Relaxed point defects in Al3SSeTe (P1)

Each is one defect in a periodic cell, named by the atoms that it adds and removes. Nearby atoms may have rearranged, and its site needn't be the most stable one. Unless it was free, the lattice is the bulk crystal's, which may come from another functional.

Se in place of one Al atom (Al23S8Se9Te8, charge +1), loosely relaxed in r2SCAN+rVV10:
48
Lattice="0.0002 11.3905 -0.0006 5.5402 5.6946 -8.3812 -7.6051 5.6944 -8.286" pbc="T T T"
S -2.057 11.337 -14.394
Se -2.054 19.049 -14.298
Te -2.032 15.175 -13.966
Te -4.248 15.164 -11.07
Te 2.19 15.164 -11
Te -1.05 9.486 -10.89
Se -1.034 13.275 -10.759
Se 2.261 7.608 -10.722
S -1.026 17.077 -10.704
Se -4.314 7.585 -10.644
S 2.278 11.37 -10.623
S -4.32 11.377 -10.495
Al -5.575 17.077 -9.761
Al -5.472 13.228 -9.708
Al 1.042 17.15 -9.657
Al -2.088 7.42 -9.601
Al 4.422 7.424 -9.594
Al 1.274 9.549 -9.598
Al -2.188 11.484 -9.56
Al 4.339 11.48 -9.579
Al 1.144 13.144 -9.634
Al -1.967 15.247 -9.644
Al -5.192 9.518 -9.478
Al -5.62 5.538 -7.195
Al 1.051 5.758 -7.074
Se -4.732 9.527 -7.073
Al 1.163 13.174 -7.058
Al -5.479 13.415 -7.14
Al 4.516 15.25 -7.143
Al -2.117 7.375 -7.042
Al 4.445 7.473 -6.998
Al 1.245 9.554 -7.011
Al 4.354 11.454 -6.975
Al -2.24 11.578 -7
Al -1.971 15.251 -7.035
Se -4.346 7.182 -6.095
S -4.29 11.887 -6.088
S -0.979 5.664 -5.992
S 2.244 11.402 -6.012
Se 2.233 7.58 -5.936
Se -0.961 13.347 -5.893
Te -1.101 9.495 -5.755
Te 2.283 15.201 -5.771
Te -4.265 15.245 -5.688
Se -0.066 7.573 -2.457
Te 0.061 3.782 -2.377
S -0.076 11.399 -2.397
Al -1.019 9.551 -1.349

Se in place of one Al atom (Al23S8Se9Te8, charge -1), loosely relaxed in r2SCAN+rVV10:
48
Lattice="0.0002 11.3905 -0.0006 5.5402 5.6946 -8.3812 -7.6051 5.6944 -8.286" pbc="T T T"
Al -2.97 21.02 -15.135
Te -2.016 15.146 -14.179
Se -2.056 18.937 -14.182
S -2.5 11.313 -13.78
Se -4.194 7.736 -10.967
Te -0.962 9.523 -10.895
Se -1.016 13.281 -10.779
Te -4.267 15.17 -10.765
Te 2.332 15.151 -10.751
S -0.96 17.035 -10.781
Se 2.303 7.567 -10.719
S 2.297 11.387 -10.735
S -4.352 11.475 -10.705
Al -5.412 17.352 -9.947
Al -2.054 7.405 -9.774
Al -5.209 9.602 -9.659
Al -2.287 11.5 -9.652
Al 1.374 9.562 -9.643
Al 4.31 11.505 -9.593
Al 1.134 13.053 -9.62
Al -1.867 15.251 -9.579
Al 1.041 17.187 -9.611
Al 4.447 7.381 -9.468
Al -5.432 13.11 -9.462
Se -5.923 6.57 -7.727
Al -2.078 7.325 -7.221
Al 1.316 9.525 -7.07
Al -5.251 9.608 -7.107
Al -2.32 11.47 -7.065
Al 1.072 13.009 -7.063
Al 0.992 5.781 -7.038
Al 4.3 11.478 -7.024
Al -2.019 15.184 -6.994
Al 4.448 7.232 -6.876
Al -5.388 13.153 -6.892
Se -4.312 7.519 -6.201
S -1.062 5.671 -5.989
S 2.238 11.335 -5.958
Se 2.178 7.595 -5.908
Te -1.091 9.411 -5.902
S -4.311 11.341 -5.912
Se -1.054 13.195 -5.903
Te 2.142 15.09 -5.892
Te -4.293 15.19 -5.795
Te -0.031 3.754 -2.43
Se 0.006 7.625 -2.304
S 0.005 11.39 -2.304
Al -0.851 9.583 -1.074

Se in place of one Al atom (Al23S8Se9Te8, charge -3), loosely relaxed in r2SCAN+rVV10:
48
Lattice="0.0002 11.3905 -0.0006 5.5402 5.6946 -8.3812 -7.6051 5.6944 -8.286" pbc="T T T"
S -2.102 11.374 -14.332
Te -2.075 15.196 -14.196
Se -2.1 19.009 -14.231
Se -0.966 12.99 -11.267
S -0.943 17.383 -11.165
Se 2.252 7.59 -10.813
Te 2.187 15.171 -10.794
Se -4.369 7.588 -10.721
S 2.249 11.384 -10.738
Te -1.12 9.48 -10.639
S -4.346 11.433 -10.642
Te -4.188 15.193 -10.622
Al -2.114 7.2 -9.731
Al 4.36 7.411 -9.662
Al 1.353 9.546 -9.68
Al 4.255 11.528 -9.662
Al -2.197 11.722 -9.72
Al 0.835 13.088 -9.743
Al 0.743 17.188 -9.733
Al -5.205 9.576 -9.594
Al -5.463 13.204 -9.612
Al -5.56 17.126 -9.618
Se -0.901 15.148 -8.585
Al 0.84 5.785 -7.176
Al 0.92 13.129 -7.181
Al -2.141 7.285 -7.143
Al 4.357 7.411 -7.093
Al 1.378 9.547 -7.108
Al 4.25 11.532 -7.091
Al -2.234 11.63 -7.12
Al 4.606 15.247 -7.148
Al -5.591 5.828 -7.05
Al -5.24 9.562 -7.039
Al -5.488 13.108 -7.043
Al -1.795 15.231 -6.513
Te -1.065 9.471 -6.03
S -4.295 11.402 -6.01
S 2.215 11.41 -6.031
Te 2.204 15.179 -6.015
Se -4.294 7.593 -5.94
Se 2.225 7.577 -5.935
Te -4.345 15.19 -5.796
S -1.002 5.839 -5.706
Se -1 13.129 -5.591
Se -0.049 7.597 -2.454
Te 0.001 3.801 -2.447
S -0.043 11.399 -2.365
Al -0.953 9.556 -1.324

Se in place of one Al atom (Al23S8Se9Te8, charge -2, atomic moments summing to 0.5 μB), relaxed in r2SCAN+rVV10:
48
Lattice="0.0002 11.3905 -0.0006 5.5402 5.6946 -8.3812 -7.6051 5.6944 -8.286" pbc="T T T"
S -2.081 11.382 -14.303
Te -2.081 15.185 -14.161
Se -2.107 19.004 -14.247
S -0.952 17.448 -11.21
Se -1.022 13.114 -11.051
S 2.243 11.398 -10.761
Te 2.205 15.163 -10.812
Se -4.378 7.594 -10.73
Se 2.251 7.59 -10.733
Te -1.121 9.527 -10.723
S -4.362 11.42 -10.655
Te -4.179 15.183 -10.603
Al -2.12 7.262 -9.759
Al 0.741 17.167 -9.817
Al 1.318 9.585 -9.686
Al 4.255 11.525 -9.665
Al -2.257 11.658 -9.666
Al 0.931 13.074 -9.693
Al -5.23 9.573 -9.594
Al -5.46 13.187 -9.608
Al -5.561 17.123 -9.636
Se -0.811 15.282 -8.651
Al 0.821 5.695 -7.164
Al -5.593 5.815 -7.062
Al -2.152 7.325 -7.149
Al 4.403 7.408 -7.099
Al 1.345 9.56 -7.121
Al 4.256 11.508 -7.087
Al -2.286 11.573 -7.078
Al 1.015 13.074 -7.121
Al 4.618 15.262 -7.138
Al -5.264 9.554 -7.031
Al -5.491 13.083 -7.041
Al -1.821 15.233 -6.574
Se 2.202 7.531 -6.05
Te -1.061 9.469 -5.981
S -4.326 11.383 -5.966
S 2.231 11.369 -5.991
Te 2.229 15.17 -5.972
Se -4.306 7.58 -5.943
Te -4.335 15.175 -5.819
S -1.032 5.824 -5.74
Se -1.008 13.147 -5.661
Te -0.011 3.81 -2.474
Se -0.048 7.599 -2.441
S -0.035 11.396 -2.397
Al -1.125 1.717 -1.284
Al -0.939 9.571 -1.32

S in place of one Al atom (Al23S9Se8Te8, charge +1), loosely relaxed in r2SCAN+rVV10:
48
Lattice="0.0002 11.3905 -0.0006 5.5402 5.6946 -8.3812 -7.6051 5.6944 -8.286" pbc="T T T"
S -2.132 11.366 -14.303
Se -2.146 19.017 -14.243
Te -2.068 15.197 -14.065
Te -0.872 9.642 -11.001
Se -0.926 12.519 -11.016
S -0.789 18.227 -11.006
Te 2.083 15.223 -10.914
Se 2.461 7.665 -10.834
S 2.46 11.412 -10.808
Se -4.328 7.458 -10.687
S -4.344 11.287 -10.645
Te -4.203 15.073 -10.582
Al 1.124 12.997 -9.773
Al 0.991 17.432 -9.777
Al 1.509 9.614 -9.724
Al -5.202 9.449 -9.521
Al -2.374 11.363 -9.49
Al -5.651 17.142 -9.536
Al -2.353 6.815 -9.415
Al -5.447 12.942 -9.449
S -2.255 15.747 -9.202
Al 0.983 5.85 -7.186
Al 1.144 13.108 -7.209
Al 4.572 15.265 -7.169
Al 4.439 7.445 -7.073
Al 1.348 9.585 -7.143
Al 4.312 11.487 -7.086
Al -5.617 5.794 -6.957
Al -2.193 7.464 -6.965
Al -2.328 11.457 -6.958
Al -5.258 9.512 -6.93
Al -5.502 13.023 -6.897
Al -2.116 15.319 -6.929
Se -1.053 13.342 -6.084
S -1.027 5.691 -5.995
Se 2.238 7.612 -5.996
S 2.235 11.417 -6.047
Te 2.205 15.208 -5.988
Se -4.344 7.544 -5.797
Te -0.974 9.502 -5.814
S -4.333 11.343 -5.834
Te -4.388 15.149 -5.749
Te 0.112 3.771 -2.538
Se 0.094 7.629 -2.436
S -0.013 11.372 -2.411
Al -1.014 9.563 -1.357
Al -1.001 1.751 -1.261
Al -1.092 5.787 -1.286

S in place of one Al atom (Al23S9Se8Te8, charge -1), loosely relaxed in r2SCAN+rVV10:
48
Lattice="0.0002 11.3905 -0.0006 5.5402 5.6946 -8.3812 -7.6051 5.6944 -8.286" pbc="T T T"
Al -2.861 21.197 -15.24
Se -2.018 19.051 -14.319
Te -2.023 15.246 -14.161
S -2.412 11.464 -13.828
Te -4.241 15.059 -11.022
Te -1.029 9.478 -10.879
S 2.26 11.398 -10.751
Se -1.026 13.256 -10.815
Te 2.244 15.19 -10.835
S -0.994 17.148 -10.768
Se 2.297 7.615 -10.695
S -4.358 11.322 -10.728
Se -4.336 7.516 -10.517
Al -1.895 15.278 -9.766
Al -5.523 16.96 -9.784
Al -2.31 11.485 -9.66
Al 1.322 9.601 -9.629
Al 4.285 11.506 -9.621
Al -5.394 13.084 -9.608
Al 1.118 13.095 -9.647
Al 1.018 17.206 -9.609
Al -2.063 7.425 -9.54
Al 4.45 7.411 -9.475
Al -5.255 9.594 -9.48
S -6.026 15.919 -7.832
Al -1.883 15.347 -7.202
Al 1.302 9.648 -7.062
Al -2.321 11.528 -7.066
Al 4.301 11.547 -7.059
Al -5.392 13.06 -7.055
Al 1.104 13.155 -7.07
Al 1.014 5.826 -7.03
Al -2.179 7.488 -6.975
Al 4.442 7.351 -6.872
Al -5.166 9.525 -6.923
Te -4.337 15.32 -6.1
S -1.039 5.712 -5.973
Se -4.324 7.536 -5.998
S 2.251 11.456 -5.973
Se -1.116 13.377 -5.983
Se 2.172 7.681 -5.945
S -4.293 11.417 -5.875
Te 2.239 15.175 -5.866
Te -1.015 9.587 -5.809
Te -0.01 3.77 -2.414
Se -0.026 7.642 -2.321
S -0.03 11.41 -2.334
Al -0.959 9.614 -1.156

S in place of one Al atom (Al23S9Se8Te8, charge -3), loosely relaxed in r2SCAN+rVV10:
48
Lattice="0.0002 11.3905 -0.0006 5.5402 5.6946 -8.3812 -7.6051 5.6944 -8.286" pbc="T T T"
S -2.102 11.379 -14.32
Te -2.093 15.199 -14.207
Se -2.099 19.006 -14.228
Se -1.002 13.055 -11.209
S -0.984 17.318 -11.11
Se 2.237 7.574 -10.821
S 2.245 11.38 -10.759
Te 2.191 15.171 -10.805
Se -4.373 7.588 -10.732
Te -1.112 9.484 -10.661
S -4.353 11.424 -10.656
Te -4.115 15.193 -10.49
Al 0.852 13.083 -9.752
Al -2.123 7.216 -9.728
Al 4.35 7.395 -9.672
Al 1.361 9.539 -9.689
Al 4.25 11.54 -9.674
Al -2.21 11.708 -9.721
Al 0.731 17.158 -9.713
Al -5.215 9.572 -9.6
Al -5.461 13.187 -9.609
Al -5.564 17.137 -9.612
S -0.669 15.153 -8.46
Al 0.84 5.757 -7.171
Al 0.905 13.185 -7.203
Al -2.161 7.301 -7.14
Al 4.347 7.404 -7.098
Al 1.38 9.557 -7.116
Al 4.236 11.542 -7.101
Al -2.254 11.618 -7.12
Al 4.61 15.251 -7.138
Al -5.605 5.847 -7.05
Al -5.255 9.561 -7.041
Al -5.499 13.087 -7.047
Al -1.782 15.226 -6.622
Te -1.067 9.475 -6.04
S -4.306 11.392 -5.999
S 2.201 11.431 -6.049
Te 2.224 15.182 -5.983
Se -4.309 7.603 -5.925
Se 2.219 7.585 -5.937
Te -4.322 15.188 -5.868
S -1.031 5.82 -5.742
Se -1.021 13.144 -5.625
Se -0.038 7.608 -2.464
Te -0.012 3.801 -2.445
S -0.037 11.388 -2.377
Al -0.955 9.557 -1.32

S in place of one Al atom (Al23S9Se8Te8, charge -5), loosely relaxed in r2SCAN+rVV10:
48
Lattice="0.0002 11.3905 -0.0006 5.5402 5.6946 -8.3812 -7.6051 5.6944 -8.286" pbc="T T T"
Al -2.548 21.305 -15.465
Te -1.971 15.272 -14.273
Se -2.02 19.129 -14.337
S -2.326 11.484 -13.902
Te -4.343 15.157 -11.307
Te 2.19 15.181 -10.898
Se -0.987 13.289 -10.832
Te -1.146 9.481 -10.738
S -4.389 11.388 -10.669
S 2.254 11.406 -10.734
Se -4.398 7.545 -10.589
Se 2.212 7.556 -10.575
S -1.149 16.995 -10.629
Al -5.689 16.959 -10.028
Al 1.231 9.602 -9.667
Al 1.114 13.118 -9.66
Al -2.126 7.34 -9.556
Al 4.301 11.594 -9.648
Al 0.866 17.105 -9.612
Al 4.437 7.359 -9.544
Al -5.232 9.618 -9.511
Al -2.498 11.935 -9.478
Al -4.964 13.323 -9.399
Al -2.427 14.781 -9.442
S -5.895 16.003 -8.103
Al 0.977 5.716 -7.061
Al 1.314 9.634 -7.118
Al 4.358 11.62 -7.105
Al 1.175 13.181 -7.101
Al 4.529 7.337 -6.97
Al -2.214 7.39 -6.998
Al -5.078 9.527 -6.972
Al -2.243 11.517 -7.017
Al -5.263 13.289 -6.908
Al -2.125 15.255 -6.931
Se 2.223 7.626 -6.11
Se -4.346 7.517 -6.002
S 2.298 11.44 -6.036
S -1.025 5.699 -5.924
S -4.254 11.387 -5.894
Se -0.943 13.286 -5.944
Te 2.338 15.186 -5.91
Te -0.979 9.478 -5.829
Te -4.126 15.046 -5.343
S -0.192 11.472 -2.592
Te -0.038 3.795 -2.397
Se 0.044 7.682 -2.243
Al -0.963 9.672 -1.273

S in place of one Al atom (Al23S9Se8Te8, charge -2, atomic moments summing to 0.4 μB), loosely relaxed in r2SCAN+rVV10:
48
Lattice="0.0002 11.3905 -0.0006 5.5402 5.6946 -8.3812 -7.6051 5.6944 -8.286" pbc="T T T"
Al -2.76 21.233 -15.164
Se -2.007 19.053 -14.318
Te -2.002 15.256 -14.216
S -2.31 11.543 -13.84
Te -4.232 15.086 -11.019
Te -1.089 9.472 -10.852
S 2.242 11.405 -10.761
Te 2.295 15.202 -10.785
Se 2.249 7.596 -10.681
S -4.346 11.378 -10.672
Se -1.041 13.3 -10.708
S -1.031 17.087 -10.687
Se -4.385 7.522 -10.557
Al -5.717 16.987 -9.995
Al 1.293 9.599 -9.655
Al 4.436 7.415 -9.573
Al -2.303 11.489 -9.594
Al 4.274 11.53 -9.645
Al 1.149 13.109 -9.635
Al -1.976 15.279 -9.56
Al 1.007 17.185 -9.584
Al -2.123 7.393 -9.526
Al -5.273 9.61 -9.509
Al -5.376 13.164 -9.516
S -6.409 15.821 -8.235
Al 1.307 9.624 -7.088
Al 4.335 11.557 -7.089
Al 1.178 13.121 -7.084
Al 0.987 5.814 -7.029
Al -2.228 7.429 -6.964
Al -5.134 9.519 -6.962
Al -2.275 11.514 -7.011
Al -2.053 15.27 -6.951
Al 4.497 7.361 -6.948
Al -5.273 13.271 -6.943
Se -4.375 7.508 -6.018
Se 2.219 7.66 -6.011
S 2.295 11.414 -5.99
Se -0.956 13.287 -5.964
S -1.03 5.712 -5.936
S -4.287 11.397 -5.916
Te 2.307 15.191 -5.922
Te -1 9.519 -5.83
Te -4.185 15.161 -5.557
S -0.171 11.516 -2.652
Te -0.033 3.815 -2.463
Se 0.02 7.613 -2.355
Al -0.747 9.69 -1.301

One interstitial Al atom (Al61S20Se20Te20, charge +2, atomic moments summing to 0.5 μB), relaxed in r2SCAN+rVV10:
121
Lattice="-4.3187 11.3897 -8.3101 -4.3191 -11.3914 -8.3089 -12.1127 5.6959 8.4281" pbc="T T T"
S -8.511 0 -14.309
Te -10.916 3.785 -10.761
S -7.621 -5.711 -10.665
Te -7.631 -1.903 -10.673
Se -7.6 1.85 -10.669
Se -14.18 1.876 -10.704
S -7.62 5.701 -10.671
S -10.899 -0.011 -10.628
Al -5.577 -5.574 -9.58
Al -15.081 3.85 -9.571
Al -8.562 3.921 -9.56
Al -12.135 5.828 -9.557
Al -5.575 5.82 -9.588
Al -8.756 7.407 -9.567
Al -8.812 -4.096 -9.543
Al -11.819 -1.857 -9.542
Al -5.213 -1.887 -9.516
Al -8.914 0.118 -9.478
Al -12.037 1.697 -9.535
Al -5.428 1.756 -9.471
Al -18.686 5.806 -7.186
Al -5.442 -9.657 -7.031
Al -8.499 -7.546 -6.997
Al -5.561 -5.556 -7.004
Al -8.739 -3.998 -6.964
Al -11.795 -1.849 -6.963
Al -15.414 0.124 -6.964
Al -12.017 1.699 -6.957
Al -8.5 3.848 -6.976
Al -14.987 3.856 -6.993
Al -12.088 5.827 -6.978
Al -5.558 5.804 -7.009
Al -15.236 7.389 -6.984
Al -8.718 7.398 -6.989
Al -11.781 9.546 -6.975
Al -5.211 9.517 -7.044
Al -5.201 -1.855 -6.947
Al -8.859 0.126 -6.914
Al -5.435 1.713 -6.913
S -7.592 -5.706 -5.907
S -10.903 -0.009 -5.856
S -4.288 -0.011 -5.896
Te -17.447 3.82 -5.874
S -14.139 5.688 -5.878
S -7.587 5.686 -5.908
Se -17.482 7.523 -5.865
Se -4.301 7.582 -5.857
S -10.871 11.379 -5.888
Se -7.565 -9.509 -5.839
Te -4.298 -7.592 -5.82
Se -10.885 -3.816 -5.813
Se -4.291 -3.825 -5.827
Te -14.166 -1.895 -5.766
Te -7.582 -1.907 -5.78
Se -14.174 1.894 -5.794
Se -7.599 1.896 -5.796
Te -10.865 3.793 -5.778
Te -4.278 3.817 -5.788
Se -10.858 7.589 -5.813
Te -14.163 9.484 -5.764
Te -7.559 9.499 -5.809
Al -18.583 5.772 -4.029
Te -3.308 -1.903 -2.463
Te -13.144 15.15 -2.455
Se -13.129 -3.772 -2.436
Se -6.585 -3.803 -2.418
Te -16.457 -1.897 -2.376
Te -9.868 -1.899 -2.422
Se -9.877 1.886 -2.393
Se -3.303 1.877 -2.431
Te -13.175 3.784 -2.399
Te -6.597 3.783 -2.437
Se -13.162 7.582 -2.373
Se -6.596 7.575 -2.417
Te -16.462 9.478 -2.368
Te -9.88 9.477 -2.423
Se -16.451 13.265 -2.354
S -9.86 -5.7 -2.336
S -13.164 0.002 -2.294
S -6.586 -0.005 -2.338
Se -16.462 1.897 -2.333
S -9.875 5.683 -2.325
S -13.165 11.372 -2.296
S -16.52 5.699 -2.224
Al -14.402 -5.565 -1.407
Al -10.991 -3.996 -1.253
Al -0.911 -1.846 -1.321
Al -4.545 0.12 -1.255
Al -1.14 1.692 -1.308
Al -4.206 3.832 -1.264
Al -14.06 -1.844 -1.231
Al -7.483 -1.842 -1.244
Al -11.11 0.127 -1.221
Al -14.293 1.693 -1.185
Al -7.722 1.692 -1.235
Al -10.772 3.849 -1.227
Al -14.363 5.82 -1.199
Al -7.836 5.805 -1.236
Al -10.996 7.382 -1.219
Al -14.063 9.54 -1.196
Al -11.111 11.508 -1.225
Al -14.291 13.082 -1.222
Al -4.521 0.126 1.316
Al -7.696 1.695 1.341
Al -10.749 3.843 1.349
Al -7.813 5.808 1.339
Al -14.081 -1.798 1.352
Al -11.091 0.124 1.351
Al -14.273 1.703 1.393
Al -14.389 5.817 1.389
Al -10.981 7.393 1.356
Al -14.045 9.539 1.383
Al -14.316 13.029 1.357
S -9.851 5.684 2.44
S -13.13 -0.017 2.459
Se -9.845 1.879 2.513
Te -6.542 3.79 2.519
Se -13.13 7.578 2.528
S -13.132 11.391 2.458
Te -13.118 3.796 2.559
S -12.172 5.686 5.968
